Relaxed surfaces of Li2Sr3Sn5 (Cmcm)

Miller indices refer to the conventional cell with roughly a = 4.8 Å, b = 50.6 Å, c = 4.7 Å. A slab's termination, or an adsorbate's site, needn't be the most stable one. Unless it was free, the lattice is the bulk crystal's, which may come from another functional.

A (010) slab (4 Li, 10 Sn and 6 Sr atoms), relaxed in RPBE:
20
Lattice="4.6292 0 0 0 4.8869 0 0 0 39.4181" pbc="T T F"
Sr 1.157 0 7.779
Sn 3.472 2.443 8.336
Sn 1.157 2.443 10.22
Sr 3.472 0 11.572
Li 1.157 2.443 12.936
Sn 1.157 0 14.523
Sn 3.472 2.443 14.55
Li 3.472 0 16.137
Sr 1.157 2.443 17.512
Sn 3.472 0 18.85
Sn 1.157 0 20.568
Sr 3.472 2.443 21.906
Li 1.157 0 23.281
Sn 3.472 0 24.895
Sn 1.157 2.443 24.868
Li 3.472 2.443 26.482
Sr 1.157 0 27.846
Sn 3.472 2.443 29.198
Sn 1.157 2.443 31.082
Sr 3.472 0 31.639

A (010) slab with N added as an adsorbate (8 Li, 1 N, 20 Sn and 12 Sr atoms), relaxed in RPBE with the first 34 atoms held:
41
Lattice="4.6292 4.8869 0 -4.6292 4.8869 0 0 0 39.4181" pbc="T T F"
Sr -3.472 4.887 6.529
Sr 1.157 4.887 6.529
Sn -1.157 2.443 7.086
Sn -1.157 7.33 7.086
Sn 1.157 2.443 8.97
Sn 1.157 7.33 8.97
Sr -1.157 4.887 10.322
Sr 3.472 4.887 10.322
Li 1.157 2.443 11.686
Li 1.157 7.33 11.686
Sn -1.157 2.443 13.3
Sn -3.472 4.887 13.273
Sn 1.157 4.887 13.273
Sn -1.157 7.33 13.3
Li -1.157 4.887 14.887
Li 3.472 4.887 14.887
Sr 1.157 2.443 16.262
Sr 1.157 7.33 16.262
Sn -1.157 4.887 17.6
Sn 3.472 4.887 17.6
Sn -3.472 4.887 19.318
Sn 1.157 4.887 19.318
Sr -1.157 2.443 20.656
Sr -1.157 7.33 20.656
Li -3.472 4.887 22.031
Li 1.157 4.887 22.031
Sn 1.157 2.443 23.618
Sn -1.157 4.887 23.645
Sn 3.472 4.887 23.645
Sn 1.157 7.33 23.618
Li -1.157 2.443 25.232
Li -1.157 7.33 25.232
Sr -3.472 4.887 26.596
Sr 1.157 4.887 26.596
Sn -1.076 2.437 27.964
Sn -1.238 7.324 27.964
Sn 1.157 2.641 29.823
Sn 1.157 7.01 29.761
Sr -1.45 4.776 30.637
Sr 3.765 4.776 30.637
N 1.157 8.546 31.138

A (010) slab with N added as an adsorbate (8 Li, 1 N, 20 Sn and 12 Sr atoms), relaxed in RPBE with the first 34 atoms held:
41
Lattice="4.6292 4.8869 0 -4.6292 4.8869 0 0 0 39.4181" pbc="T T F"
Sr -3.472 4.887 6.529
Sr 1.157 4.887 6.529
Sn -1.157 2.443 7.086
Sn -1.157 7.33 7.086
Sn 1.157 2.443 8.97
Sn 1.157 7.33 8.97
Sr -1.157 4.887 10.322
Sr 3.472 4.887 10.322
Li 1.157 2.443 11.686
Li 1.157 7.33 11.686
Sn -1.157 2.443 13.3
Sn -3.472 4.887 13.273
Sn 1.157 4.887 13.273
Sn -1.157 7.33 13.3
Li -1.157 4.887 14.887
Li 3.472 4.887 14.887
Sr 1.157 2.443 16.262
Sr 1.157 7.33 16.262
Sn -1.157 4.887 17.6
Sn 3.472 4.887 17.6
Sn -3.472 4.887 19.318
Sn 1.157 4.887 19.318
Sr -1.157 2.443 20.656
Sr -1.157 7.33 20.656
Li -3.472 4.887 22.031
Li 1.157 4.887 22.031
Sn 1.157 2.443 23.618
Sn -1.157 4.887 23.645
Sn 3.472 4.887 23.645
Sn 1.157 7.33 23.618
Li -1.157 2.443 25.232
Li -1.157 7.33 25.232
Sr -3.472 4.887 26.596
Sr 1.157 4.887 26.596
Sn -1.157 2.444 27.989
Sn -1.157 7.33 27.989
Sn 1.157 2.143 29.929
Sn 1.157 7.631 29.929
Sr -1.018 4.887 30.506
Sr 3.332 4.887 30.505
N -3.472 4.887 30.643

A (010) slab (8 Li, 20 Sn and 12 Sr atoms), relaxed in RPBE with the first 34 atoms held:
40
Lattice="4.6292 4.8869 0 -4.6292 4.8869 0 0 0 39.4181" pbc="T T F"
Sr -3.472 4.887 6.529
Sr 1.157 4.887 6.529
Sn -1.157 2.443 7.086
Sn -1.157 7.33 7.086
Sn 1.157 2.443 8.97
Sn 1.157 7.33 8.97
Sr -1.157 4.887 10.322
Sr 3.472 4.887 10.322
Li 1.157 2.443 11.686
Li 1.157 7.33 11.686
Sn -1.157 2.443 13.3
Sn -3.472 4.887 13.273
Sn 1.157 4.887 13.273
Sn -1.157 7.33 13.3
Li -1.157 4.887 14.887
Li 3.472 4.887 14.887
Sr 1.157 2.443 16.262
Sr 1.157 7.33 16.262
Sn -1.157 4.887 17.6
Sn 3.472 4.887 17.6
Sn -3.472 4.887 19.318
Sn 1.157 4.887 19.318
Sr -1.157 2.443 20.656
Sr -1.157 7.33 20.656
Li -3.472 4.887 22.031
Li 1.157 4.887 22.031
Sn 1.157 2.443 23.618
Sn -1.157 4.887 23.645
Sn 3.472 4.887 23.645
Sn 1.157 7.33 23.618
Li -1.157 2.443 25.232
Li -1.157 7.33 25.232
Sr -3.472 4.887 26.596
Sr 1.157 4.887 26.596
Sn -1.158 2.444 27.938
Sn -1.157 7.331 27.938
Sn 1.157 2.452 29.83
Sn 1.157 7.338 29.831
Sr -1.158 4.894 30.38
Sr 3.472 4.894 30.38
